Relaxed crystal structures

Zr2CCl2 (R-3m), relaxed in r2SCAN+rVV10:
{"group": "R-3m", "cell": {"a": 3.428, "c": 26.989}, "sites": [["Zr", "6c", 0, 0, 0.3776], ["C", "3a", 0, 0, 0], ["Cl", "6c", 0, 0, 0.223]]}

Ti2CCl2 (R-3m), relaxed in r2SCAN+rVV10:
{"group": "R-3m", "cell": {"a": 3.215, "c": 25.878}, "sites": [["Ti", "6c", 0, 0, 0.3753], ["C", "3a", 0, 0, 0], ["Cl", "6c", 0, 0, 0.2269]]}

Nb2CS2 (R-3m), relaxed in r2SCAN+rVV10:
{"group": "R-3m", "cell": {"a": 3.283, "c": 25.682}, "sites": [["Nb", "6c", 0, 0, 0.3797], ["C", "3a", 0, 0, 0], ["S", "6c", 0, 0, 0.2241]]}

Nb2B2C (R-3m), relaxed in r2SCAN+rVV10:
{"group": "R-3m", "cell": {"a": 3.098, "c": 18.031}, "sites": [["Nb", "6c", 0, 0, 0.4083], ["C", "3a", 0, 0, 0], ["B", "6c", 0, 0, 0.1677]]}

Be (R-3m), relaxed in r2SCAN+rVV10:
{"group": "R-3m", "cell": {"a": 2.26, "c": 26.783}, "sites": [["Be", "3a", 0, 0, 0], ["Be", "6c", 0, 0, 0.1335], ["Be", "6c", 0, 0, 0.2661]]}

Be2B3 (R-3m), relaxed in r2SCAN+rVV10:
{"group": "R-3m", "cell": {"a": 3.103, "c": 12.815}, "sites": [["B", "3a", 0, 0, 0], ["B", "6c", 0, 0, 0.1349], ["Be", "6c", 0, 0, 0.2769]]}

Li3B2 (R-3m), relaxed in r2SCAN+rVV10:
{"group": "R-3m", "cell": {"a": 3.023, "c": 25.231}, "sites": [["Li", "3a", 0, 0, 0], ["Li", "6c", 0, 0, 0.4426], ["B", "6c", 0, 0, 0.1667]]}

Sc2B2C (R-3m), relaxed in r2SCAN+rVV10:
{"group": "R-3m", "cell": {"a": 3.201, "c": 18.958}, "sites": [["Sc", "6c", 0, 0, 0.4008], ["C", "3a", 0, 0, 0], ["B", "6c", 0, 0, 0.1665]]}

Ti2B2N (R-3m), relaxed in r2SCAN+rVV10:
{"group": "R-3m", "cell": {"a": 2.986, "c": 17.286}, "sites": [["Ti", "6c", 0, 0, 0.4053], ["N", "3a", 0, 0, 0], ["B", "6c", 0, 0, 0.1699]]}
